Relaxed structures from a DFT study of an extra O atom in amorphous W4N

They can include metastable forms, forms that only their symmetry keeps from distorting, and reference structures, such as a clean host or a free molecule. Many lattices were held, and may come from another functional. Learned potentials proposed many of the starting structures, and made any amorphous part.

A cell of the glass with one added O atom (20 N, 1 O and 80 W atoms), relaxed in r2SCAN:
101
Lattice="11.6266 -0.0855 0.0371 -0.0843 11.1101 -0.0422 0.0358 -0.0414 11.0282" pbc="T T T"
W 2.542 4.498 0.125
N 9.441 4.546 0.071
W 0.722 2.366 0.216
W 9.202 6.667 0.194
W 0.725 6.525 0.536
N 4.258 1.048 0.742
N 6.292 2.944 0.946
W 7.472 1.256 1.045
W 7.775 4.312 1.185
W 4.942 4.468 1.185
W 4.393 9.014 1.244
N 2.518 9.763 1.311
W 6.461 6.827 1.398
W 10.566 8.72 1.438
W 10.011 0.603 1.468
W 10.736 4.236 1.611
W 0.844 10.995 1.626
W 2.938 2.151 1.74
W 7.702 9.489 1.84
W 5.448 -0.007 2.369
N 1.803 6.637 2.454
W 1.763 4.494 2.608
W 3.888 6.644 2.653
W 1.506 8.69 2.807
W 11.328 6.52 2.946
W 5.973 2.62 2.987
N 9.303 8.863 3.024
W 0.195 2.124 3.132
W 8.542 6.828 3.13
W 8.94 3.027 3.214
O 3.899 0.11 3.647
N 9.916 1.152 3.567
N 2.323 2.552 3.617
W 6.074 8.248 3.641
W 7.875 0.509 3.716
W 6.535 5.201 3.751
W 10.731 10.435 3.922
W 3.926 4.146 4.05
W 1.944 0.263 4.122
W 3.707 9.259 4.346
W 11.22 4.333 4.407
N 10.013 6.127 4.393
W 1.905 6.507 4.637
N 4.992 2.477 4.804
W 8.386 9.136 4.892
W 5.373 0.459 5.061
W 4.717 6.635 5.19
W 7.036 2.662 5.443
W 1.669 3.108 5.437
W 8.763 4.721 5.412
W 0.888 9.052 5.448
N 10.399 9.054 5.447
W 9.853 1.808 5.587
W 7.273 6.92 5.943
N 1.12 5.073 5.956
W 0.624 0.797 6.151
W 10.029 7.17 6.182
W 7.718 0.019 6.45
W 5.714 9.244 6.482
W 4.376 2.844 6.686
W 3.069 8.072 6.72
W 3.214 10.811 6.749
W 3.194 5.209 6.751
W 11.003 4.084 7.029
W 6.31 4.736 7.138
W 0.605 6.64 7.24
N 0.913 2.618 7.341
W 10.18 9.937 7.285
N 9.339 0.839 7.494
W 8.474 2.86 7.751
W 5.7 0.749 7.95
N 3.739 1.408 7.942
W 9.121 5.808 8.148
W 5.137 7.002 8.068
W 8.099 8.345 8.053
N 0.085 0.073 8.219
W 1.267 9.464 8.245
N 6.066 8.803 8.416
W 10.854 1.918 8.513
W 1.854 1.134 8.647
W 1.817 3.889 8.673
N 7.616 4.351 8.726
W 2.356 6.814 9.115
W 4.136 9.364 9.078
W 4.42 4.632 9.191
W 8.261 0.519 9.284
W 10.867 7.794 9.283
W 10.923 4.699 9.697
N 1.202 5.348 9.933
W 3.859 2.262 9.976
W 6.625 2.915 9.953
W 6.772 5.717 9.96
W 11.278 10.782 10.257
W 6.56 8.49 10.395
W 9.144 9.37 10.395
W 5.579 0.045 10.592
W 9.558 2.428 10.724
W 2.753 0.004 10.769
W 4.283 6.88 10.815
W 1.596 8.736 10.789
N 7.418 10.457 10.88

A cell of the glass (20 N and 80 W atoms), relaxed in r2SCAN:
100
Lattice="11.2217 -0.2864 0.2374 -0.2879 11.0609 -0.0119 0.238 -0.0116 11.4407" pbc="T T T"
W 9.348 8.038 0.347
W 7.318 10.534 0.411
N 10.666 2.947 0.535
W 2.913 8.676 0.495
W 6.39 2.246 0.575
W 4.803 -0.12 0.816
W 6.17 8.262 0.858
W 4.742 4.524 1.03
W 9.981 10.486 1.062
W 1.904 0.339 1.28
W 8.672 3.679 1.256
W 0.067 5.003 1.291
N 6.775 4.434 1.389
N 10.598 6.698 1.423
N 7.913 7.179 1.584
W 2.431 6.158 1.665
W 2.265 3.221 1.871
W 0.525 8.61 1.922
N 4.562 9.136 1.854
W 10.777 1.959 2.359
W 8.264 1.062 2.65
W 4.345 1.704 2.624
W 8.119 9.051 2.797
W 6.812 6.047 2.947
W 4.565 7.345 2.891
W 2.991 9.88 3.012
W 9.472 6.678 3.147
N 0.998 10.319 3.095
W 6.494 3.405 3.208
W 5.808 10.275 3.287
W 3.955 4.773 3.613
W 10.242 10.6 3.625
W 9.45 4.145 3.676
W 0.993 4.316 3.75
W 1.406 1.244 3.945
N 0.117 7.786 3.892
W 2.214 6.986 4.135
W 6.136 1.386 4.851
W 3.234 2.687 4.921
W 1.233 9.395 5.003
W 9.72 8.483 5.138
W 8.326 -0.163 5.156
W 3.854 0.224 5.199
W 10.063 1.964 5.21
N 6.763 3.252 5.247
W 6.958 8.354 5.16
W 4.187 8.802 5.224
W 7.569 5.119 5.464
W 4.956 6.353 5.543
W 0.068 6.46 5.54
N 9.059 3.656 5.72
W 2.392 4.925 6.096
W 5.124 3.874 6.234
W 0.947 2.574 6.43
W 10.571 10.741 6.516
N 6.821 6.752 6.574
N 0.448 4.714 6.697
W 5.811 10.543 6.677
W 2.569 7.48 6.809
N 2.969 1.079 6.939
W 7.665 2.466 6.983
N 1.091 9.954 6.977
W 8.821 7.031 7.103
N 9.863 8.841 7.226
W 9.73 4.429 7.474
W 3.137 10.064 7.524
W 8.08 9.792 7.587
W 5.359 7.967 7.73
W 4.734 1.422 8.057
N 4.323 3.494 8.051
W 3.949 5.589 8.222
W 1.292 0.513 8.326
W 9.941 1.591 8.306
W 0.189 8.615 8.285
W 6.918 5.686 8.444
W 1.061 5.925 8.386
N 0.665 2.522 8.667
N 6.585 2.357 8.764
W 2.512 3.294 8.96
W 7.487 0.603 9.24
W 2.927 7.959 9.43
W 9.552 6.261 9.59
W 8.173 3.42 9.672
W 7.501 8.247 9.695
N 9.607 8.297 9.743
W 5.272 9.759 9.725
W 5.397 3.796 9.828
W 9.698 10.35 9.875
W 3.321 0.042 10.077
W 10.995 3.885 10.105
W 4.987 6.725 10.467
W 0.923 9.757 10.608
W 0.901 1.693 10.821
W 2.672 5.05 10.761
N 6.356 0.495 10.892
N 9.213 4.752 10.94
W 0.758 7.065 10.911
W 7.336 5.786 11.191
W 9.406 1.557 11.253
W 3.797 2.322 11.285

A cell of the glass with one added O atom (20 N, 1 O and 80 W atoms), relaxed in r2SCAN:
101
Lattice="11.2217 -0.2864 0.2374 -0.2879 11.0609 -0.0119 0.238 -0.0116 11.4407" pbc="T T T"
W 9.341 8.034 0.338
W 7.318 10.511 0.404
N 10.627 2.9 0.486
W 2.846 8.678 0.524
W 6.375 2.233 0.553
W 4.511 10.935 0.805
W 6.16 8.251 0.858
W 4.716 4.522 1.012
W 9.973 10.512 1.056
W 8.614 3.658 1.177
W 0.046 4.953 1.182
W 1.906 0.367 1.308
N 6.733 4.422 1.346
N 10.601 6.668 1.51
N 7.843 7.139 1.499
W 2.383 6.181 1.665
N 4.548 9.133 1.837
W 2.231 3.251 1.867
W 0.318 8.696 1.995
W 10.764 1.977 2.347
W 8.237 1.044 2.644
W 4.337 1.682 2.62
W 8.167 8.97 2.787
W 6.766 6.004 2.934
W 4.531 7.339 2.859
W 3.009 9.925 3.005
W 9.296 6.547 3.09
N 1.034 10.366 3.144
W 6.517 3.374 3.181
W 5.831 10.236 3.28
W 9.314 3.922 3.613
W 3.931 4.793 3.592
W 10.263 10.625 3.621
W 0.985 4.373 3.735
W 1.386 1.288 3.968
N 0.421 7.972 4.109
W 2.292 7.072 4.154
O 10.582 5.363 4.353
W 6.152 1.352 4.792
W 3.211 2.741 4.864
W 9.825 8.443 5.031
W 8.33 -0.212 5.133
W 1.355 9.53 5.105
W 3.878 0.275 5.23
W 10.024 1.913 5.246
N 6.712 3.207 5.24
W 6.999 8.339 5.151
W 4.234 8.84 5.234
W 7.505 5.063 5.47
W 4.979 6.34 5.522
N 9.018 3.624 5.719
W 0.198 6.593 5.733
W 2.4 4.943 6.099
W 5.09 3.844 6.234
W 0.93 2.618 6.418
W 10.56 10.748 6.523
N 6.836 6.734 6.555
N 0.448 4.746 6.729
W 5.835 10.561 6.698
W 2.665 7.487 6.844
N 3.011 1.054 6.989
W 7.641 2.432 6.975
N 1.09 10.028 7.04
W 8.845 7.046 7.057
N 9.873 8.838 7.136
W 9.714 4.432 7.455
W 8.089 9.78 7.579
W 3.157 10.058 7.553
W 5.39 7.962 7.731
W 4.745 1.415 8.128
N 4.321 3.481 8.056
W 3.981 5.581 8.25
W 0.209 8.586 8.225
W 1.321 0.555 8.339
W 9.939 1.604 8.324
W 6.934 5.691 8.435
W 1.102 5.927 8.411
N 0.654 2.547 8.689
N 6.585 2.356 8.769
W 2.519 3.277 8.968
W 7.491 0.596 9.242
W 2.935 7.968 9.46
W 8.176 3.425 9.645
W 9.571 6.267 9.568
W 7.517 8.26 9.681
N 9.649 8.299 9.714
W 5.274 9.747 9.737
W 5.397 3.8 9.832
W 9.7 10.337 9.858
W 3.301 0.011 10.119
W 11.008 3.908 10.088
W 4.996 6.738 10.469
W 0.887 9.745 10.625
W 0.885 1.672 10.812
W 2.665 5.043 10.762
N 6.361 0.466 10.89
N 9.218 4.757 10.909
W 0.717 7.088 10.96
W 9.379 1.537 11.238
W 7.355 5.791 11.154
W 3.799 2.319 11.287

A cell of the glass with one added O atom (20 N, 1 O and 80 W atoms), relaxed in r2SCAN:
101
Lattice="11.3668 0.1282 0.0085 0.1255 11.105 -0.0033 0.0066 -0.0016 11.4419" pbc="T T T"
N 10.867 2.049 0.086
W 3.687 7.616 0.135
W 5.986 9.061 0.138
W 0.988 0.498 0.156
W 9.218 6.844 0.151
W 9.26 0.786 0.392
W 5.952 5.951 0.369
W 6.404 0.898 0.507
N 4.31 1.419 0.613
W 11.086 9.301 0.848
W 7.854 4.287 0.929
W 4.812 3.272 1.313
W 1.713 3.617 1.637
W 8.203 9.401 1.619
N 11.103 11.145 1.716
N 7.874 0.358 1.876
N 1.203 5.73 1.862
W 3.418 5.697 1.925
W 2.783 1.258 2.064
W 10.464 5.327 2.125
W 1.587 7.849 2.136
W 11.045 2.049 2.169
N 9.496 3.57 2.272
W 3.704 9.46 2.266
W 5.812 7.724 2.475
W 7.831 2.255 2.592
W 8.347 6.833 2.801
W 6.178 10.711 2.969
W 5.901 4.963 3.074
N 9.157 8.776 3.22
W 1.127 10.685 3.196
O 9.525 1.514 3.57
W 3.529 3.62 3.835
W 10.846 8.037 3.891
W 1.048 5.121 3.962
N 1.615 7.132 4.216
W 3.804 0.275 4.32
W 5.71 2.244 4.284
W 3.718 6.539 4.325
W 10.123 3.417 4.35
W 1.35 2.328 4.635
W 5.307 8.957 4.725
N 0.319 0.415 4.857
W 7.521 4.125 4.933
W 2.509 8.91 4.883
W 6.716 6.755 5.005
W 8.308 9.498 5.001
W 9.641 5.905 5.1
W 8.204 1.407 5.168
W 11.15 9.728 5.77
N 9.516 10.95 5.799
W 5.106 4.617 5.92
W 6.175 0.173 6.072
W 1.02 6.86 6.166
W 1.817 0.104 6.272
W 2.492 4.597 6.339
W 10.702 1.432 6.432
W 3.853 2.023 6.425
W 11.341 4.251 6.633
W 4.08 7.219 6.769
N 10.634 6.133 6.901
W 9.233 7.773 6.93
W 4.269 9.997 6.866
W 8.866 3.385 7.088
W 6.731 8.64 7.21
W 6.366 2.737 7.322
W 7.425 5.718 7.266
N 11.319 8.439 7.31
N 4.863 0.73 7.737
W 1.841 9.005 7.747
W 8.533 0.267 7.752
W 1.59 2.327 7.863
W 3.849 3.887 8.473
N 9.925 10.069 8.711
W 0.262 11.048 8.713
W 9.98 5.743 8.826
W 3.036 0.145 8.885
W 10.387 2.618 8.934
W 5.416 5.974 8.88
W 2.514 6.716 8.99
W 6.122 10.834 9.126
W 4.329 8.668 9.222
N 0.468 6.424 9.295
W 1.066 4.461 9.36
W 10.9 8.401 9.395
W 7.611 7.544 9.48
N 1.426 1.249 9.667
W 8.014 1.864 9.747
W 7.904 4.654 9.723
N 6.046 1.512 10.023
W 5.71 3.451 10.258
W 8.716 10.073 10.264
N 5.644 7.43 10.358
W 2.973 2.295 10.655
W 1.725 9.144 10.668
W 3.39 4.933 10.891
N 1.575 3.73 11.114
W 10.389 3.958 11.187
N 7.999 8.494 11.29
W 0.471 6.489 11.376
W 3.957 10.701 11.372

A cell of the glass after its guest was taken out (20 N and 80 W atoms), relaxed in r2SCAN:
100
Lattice="11.3668 0.1282 0.0085 0.1255 11.105 -0.0033 0.0066 -0.0016 11.4419" pbc="T T T"
N 10.852 2.045 0.059
W 9.196 6.818 0.143
W 3.687 7.612 0.122
W 5.996 9.059 0.131
W 0.984 0.511 0.177
W 5.98 5.942 0.381
W 9.279 0.784 0.463
W 6.436 0.85 0.512
N 4.336 1.413 0.609
W 7.847 4.234 0.923
W 11.09 9.342 0.861
W 4.806 3.268 1.317
W 1.723 3.62 1.628
W 8.202 9.382 1.625
N 1.187 5.731 1.845
N 11.082 11.205 1.765
W 3.433 5.714 1.923
N 7.9 0.324 1.954
W 2.801 1.233 2.053
W 10.434 5.262 2.119
W 1.576 7.838 2.136
W 11.101 2.131 2.185
N 9.47 3.494 2.319
W 3.703 9.453 2.256
W 5.811 7.752 2.47
W 7.897 2.198 2.668
W 8.333 6.792 2.783
W 6.195 10.726 2.995
W 5.884 4.974 3.072
N 9.151 8.741 3.216
W 1.135 10.674 3.184
W 3.51 3.62 3.833
W 10.838 8.037 3.9
W 1.035 5.116 3.951
N 1.609 7.125 4.218
W 3.797 0.28 4.326
W 5.685 2.251 4.296
W 3.71 6.535 4.34
W 10.015 3.387 4.354
W 1.333 2.337 4.636
W 5.288 8.951 4.724
N 0.313 0.39 4.839
W 7.482 4.131 4.938
W 2.496 8.91 4.883
W 6.706 6.754 5
W 8.29 9.505 4.983
W 8.173 1.414 5.133
W 9.653 5.877 5.087
N 9.501 10.97 5.704
W 11.128 9.732 5.765
W 5.092 4.619 5.927
W 6.169 0.173 6.087
W 1.018 6.856 6.167
W 1.806 0.108 6.257
W 2.488 4.602 6.348
W 10.672 1.443 6.364
W 3.849 2.029 6.432
W 11.348 4.246 6.618
W 4.078 7.235 6.781
N 10.634 6.129 6.896
W 9.244 7.776 6.908
W 4.265 10.003 6.864
W 8.84 3.418 7.072
W 6.739 8.65 7.2
W 6.367 2.728 7.32
W 7.405 5.74 7.266
N 11.315 8.448 7.314
W 8.558 0.293 7.748
N 4.866 0.738 7.748
W 1.833 9.021 7.752
W 1.581 2.321 7.853
W 3.86 3.871 8.487
N 9.94 10.108 8.731
W 0.277 11.069 8.706
W 9.988 5.753 8.822
W 3.047 0.147 8.885
W 10.386 2.649 8.872
W 5.414 5.969 8.899
W 2.512 6.728 8.988
W 6.138 10.842 9.127
W 4.348 8.677 9.218
W 1.086 4.466 9.344
N 0.468 6.429 9.302
W 10.894 8.413 9.404
W 7.632 7.568 9.46
N 1.446 1.246 9.672
W 7.914 4.659 9.719
W 8.047 1.859 9.771
N 6.071 1.51 10.04
W 5.745 3.449 10.277
W 8.732 10.096 10.282
N 5.672 7.431 10.356
W 2.986 2.296 10.648
W 1.732 9.154 10.681
W 3.405 4.925 10.898
N 1.582 3.734 11.099
W 10.392 3.937 11.147
N 8.021 8.5 11.286
W 0.411 6.485 11.382
W 3.974 10.701 11.364

A cell of the glass after its guest was taken out (20 N and 80 W atoms), relaxed in r2SCAN:
100
Lattice="11.3668 0.1282 0.0085 0.1255 11.105 -0.0033 0.0066 -0.0016 11.4419" pbc="T T T"
W 9.259 6.854 0.127
W 5.984 9.042 0.123
W 0.98 0.456 0.246
N 10.875 2.014 0.152
W 3.608 7.583 0.168
W 6.41 0.724 0.43
W 9.266 0.761 0.387
W 5.878 5.963 0.363
N 4.34 1.371 0.626
W 7.929 4.488 0.983
W 11.097 9.284 0.95
W 4.853 3.215 1.357
W 1.73 3.612 1.636
W 8.243 9.403 1.594
N 7.874 0.377 1.844
N 11.137 11.103 1.817
N 1.252 5.734 1.914
W 3.466 5.602 1.979
W 2.78 1.262 2.062
W 1.685 7.829 2.146
N 9.533 3.636 2.249
W 10.508 5.377 2.153
W 11.003 1.987 2.263
W 3.779 9.511 2.268
W 7.89 2.322 2.529
W 5.873 7.804 2.475
W 8.468 6.911 2.854
W 5.953 4.989 3.102
N 9.338 8.85 3.124
W 6.436 10.887 3.158
W 1.181 10.622 3.293
N 9.512 1.555 3.575
W 3.551 3.546 3.863
W 1.089 5.103 3.996
W 10.955 8.12 3.951
N 1.653 7.121 4.235
W 3.793 0.307 4.32
W 5.788 2.262 4.336
W 10.111 3.398 4.381
W 3.772 6.494 4.37
W 1.361 2.288 4.649
W 5.244 8.956 4.701
W 2.476 8.915 4.889
W 8.241 9.415 4.856
W 7.563 4.132 4.964
W 6.75 6.813 5.03
W 8.273 1.357 5.106
W 9.675 5.953 5.088
N 9.61 10.998 5.757
W 5.138 4.614 5.935
W 11.072 9.708 5.909
W 6.175 0.16 6.088
W 1.706 0.104 6.197
W 1.056 6.823 6.195
W 2.514 4.567 6.34
W 10.78 1.469 6.43
W 3.861 2 6.429
W 11.357 4.253 6.658
W 4.078 7.211 6.793
W 4.24 9.997 6.834
N 10.638 6.129 6.906
W 9.252 7.751 6.986
W 8.898 3.357 7.098
W 6.733 8.64 7.17
W 7.455 5.693 7.287
W 6.397 2.751 7.364
N 11.352 8.373 7.376
W 8.549 0.233 7.707
N 4.853 0.704 7.727
W 1.869 9.01 7.748
W 1.605 2.31 7.868
W 3.846 3.879 8.482
N 9.969 10.04 8.722
W 0.279 11.019 8.743
W 3.047 0.148 8.847
W 9.985 5.682 8.828
W 5.434 5.953 8.88
W 10.385 2.6 8.964
W 2.504 6.701 9.035
W 6.147 10.784 9.091
W 4.333 8.661 9.223
N 0.477 6.381 9.313
W 1.074 4.424 9.38
W 10.932 8.347 9.43
W 7.63 7.542 9.45
N 1.426 1.212 9.698
W 8.026 1.817 9.745
W 7.91 4.612 9.78
N 6.046 1.475 9.994
W 8.715 10.034 10.236
W 5.701 3.386 10.28
N 5.655 7.413 10.339
W 2.973 2.266 10.675
W 1.724 9.131 10.669
W 3.412 4.904 10.896
N 1.552 3.682 11.135
W 10.44 3.941 11.248
N 7.994 8.457 11.292
W 3.923 10.681 11.337
W 0.584 6.483 11.399

A cell of the glass after its guest was taken out (20 N and 80 W atoms), relaxed in r2SCAN:
100
Lattice="11.3668 0.1282 0.0085 0.1255 11.105 -0.0033 0.0066 -0.0016 11.4419" pbc="T T T"
N 10.84 2.048 0.052
W 9.195 6.825 0.119
W 5.967 9.024 0.111
W 0.977 0.523 0.199
W 3.557 7.648 0.24
W 5.922 5.975 0.347
W 6.438 0.768 0.469
W 9.277 0.779 0.473
N 4.345 1.397 0.618
W 7.833 4.314 0.941
W 11.076 9.363 0.891
W 4.83 3.247 1.324
W 1.721 3.614 1.601
W 8.186 9.376 1.624
N 11.069 11.224 1.789
N 7.895 0.334 1.937
N 1.182 5.733 1.854
W 3.444 5.662 1.962
W 2.794 1.234 2.056
W 10.425 5.276 2.119
W 1.591 7.832 2.126
W 11.086 2.148 2.188
N 9.452 3.518 2.295
W 3.728 9.512 2.279
W 5.79 7.771 2.464
W 7.877 2.227 2.642
W 8.366 6.81 2.791
W 5.906 4.984 3.071
W 6.33 10.836 3.102
N 9.195 8.758 3.176
W 1.136 10.67 3.191
W 3.51 3.589 3.829
W 1.032 5.097 3.945
W 10.857 8.042 3.911
N 1.608 7.112 4.213
W 3.8 0.289 4.349
W 5.698 2.27 4.32
W 10.002 3.371 4.341
W 3.708 6.506 4.366
W 1.327 2.327 4.645
W 5.238 8.922 4.716
N 0.316 0.386 4.843
W 7.49 4.127 4.945
W 2.481 8.901 4.881
W 8.276 9.513 4.931
W 6.704 6.761 4.999
W 8.181 1.404 5.112
W 9.652 5.879 5.068
N 9.499 10.965 5.703
W 11.12 9.733 5.782
W 5.099 4.621 5.933
W 6.158 0.183 6.085
W 1.021 6.833 6.162
W 1.805 0.09 6.26
W 2.48 4.574 6.326
W 10.673 1.443 6.36
W 3.85 2.024 6.444
W 11.345 4.233 6.62
W 4.012 7.194 6.817
N 10.634 6.119 6.88
W 9.27 7.764 6.896
W 4.28 9.969 6.875
W 8.841 3.416 7.067
W 6.762 8.657 7.124
W 6.373 2.728 7.345
W 7.419 5.739 7.268
N 11.323 8.432 7.32
W 8.548 0.302 7.733
N 4.852 0.715 7.746
W 1.837 9.018 7.757
W 1.584 2.313 7.857
W 3.851 3.901 8.473
N 9.943 10.126 8.736
W 0.282 11.064 8.713
W 9.988 5.744 8.806
W 3.049 0.134 8.882
W 10.373 2.649 8.874
W 5.424 5.969 8.894
W 2.509 6.748 9.06
W 6.153 10.837 9.114
W 4.367 8.662 9.242
W 1.086 4.466 9.348
N 0.461 6.428 9.305
W 7.688 7.599 9.403
W 10.88 8.405 9.403
N 1.457 1.235 9.678
W 7.917 4.651 9.734
W 8.046 1.858 9.79
N 6.053 1.505 10.015
W 5.729 3.429 10.269
N 5.801 7.423 10.279
W 8.724 10.089 10.278
W 2.994 2.301 10.646
W 1.702 9.176 10.671
W 3.431 4.952 10.895
N 1.583 3.733 11.091
W 10.395 3.943 11.146
N 8.009 8.492 11.286
W 0.412 6.487 11.384
W 3.96 10.697 11.352

A cell of the glass after its guest was taken out (20 N and 80 W atoms), relaxed in r2SCAN:
100
Lattice="11.3668 0.1282 0.0085 0.1255 11.105 -0.0033 0.0066 -0.0016 11.4419" pbc="T T T"
W 9.291 6.89 0.109
W 5.974 9.056 0.141
N 10.87 2.021 0.155
W 3.644 7.578 0.158
W 0.978 0.461 0.255
W 6.419 0.707 0.432
W 9.266 0.754 0.401
W 5.897 5.961 0.385
N 4.345 1.373 0.644
W 11.105 9.286 0.933
W 7.927 4.433 0.996
W 4.832 3.219 1.365
W 1.73 3.633 1.632
W 8.247 9.388 1.555
N 11.136 11.1 1.815
N 7.877 0.359 1.858
N 1.256 5.745 1.937
W 3.479 5.617 1.989
W 2.765 1.275 2.066
W 10.517 5.352 2.123
W 1.687 7.845 2.171
W 11.017 1.99 2.268
N 9.548 3.61 2.26
W 3.757 9.525 2.252
W 5.889 7.833 2.486
W 7.921 2.288 2.571
W 8.394 6.808 2.721
W 5.965 4.983 3.113
N 9.347 8.796 3.059
W 6.457 10.866 3.17
W 1.148 10.653 3.341
N 9.548 1.52 3.602
W 3.575 3.541 3.856
W 1.08 5.091 3.993
W 10.918 8.126 3.953
N 1.632 7.124 4.232
W 3.784 0.304 4.309
W 5.79 2.245 4.355
W 10.1 3.392 4.382
W 3.756 6.466 4.406
W 8.043 9.18 4.648
W 1.381 2.317 4.65
W 5.16 8.936 4.717
W 2.45 8.921 4.878
W 7.566 4.106 4.955
W 6.725 6.823 5.033
W 8.296 1.321 5.132
W 9.668 5.961 5.053
W 5.153 4.614 5.948
W 11.049 9.729 5.909
N 9.69 11.101 5.868
W 6.206 0.097 6.07
W 1.712 0.121 6.201
W 1.037 6.827 6.185
W 2.51 4.571 6.341
W 3.879 2.002 6.417
W 10.827 1.513 6.469
W 11.36 4.275 6.66
W 4.039 7.229 6.822
W 4.23 10.014 6.836
N 10.61 6.136 6.885
W 9.232 7.771 6.933
W 8.896 3.359 7.091
W 6.73 8.606 7.195
W 6.395 2.717 7.346
W 7.452 5.674 7.28
N 11.34 8.375 7.367
W 8.564 0.258 7.746
N 4.893 0.723 7.71
W 1.85 9.026 7.738
W 1.639 2.334 7.869
W 3.865 3.895 8.481
N 10 10.058 8.738
W 3.065 0.168 8.836
W 9.95 5.687 8.8
W 0.311 11.03 8.761
W 5.446 5.956 8.893
W 10.386 2.635 8.973
W 2.488 6.711 9.046
W 6.152 10.801 9.09
W 4.332 8.674 9.22
N 0.459 6.381 9.313
W 1.062 4.44 9.389
W 10.948 8.342 9.431
W 7.612 7.538 9.451
N 1.443 1.224 9.7
W 8.028 1.83 9.755
W 7.909 4.62 9.786
N 6.05 1.486 10.012
W 8.722 10.039 10.231
W 5.698 3.401 10.294
N 5.63 7.422 10.366
W 2.979 2.276 10.682
W 1.745 9.147 10.656
W 3.415 4.91 10.897
N 1.557 3.678 11.13
W 10.444 3.956 11.247
N 7.981 8.456 11.261
W 3.914 10.695 11.343
W 0.688 6.518 11.416
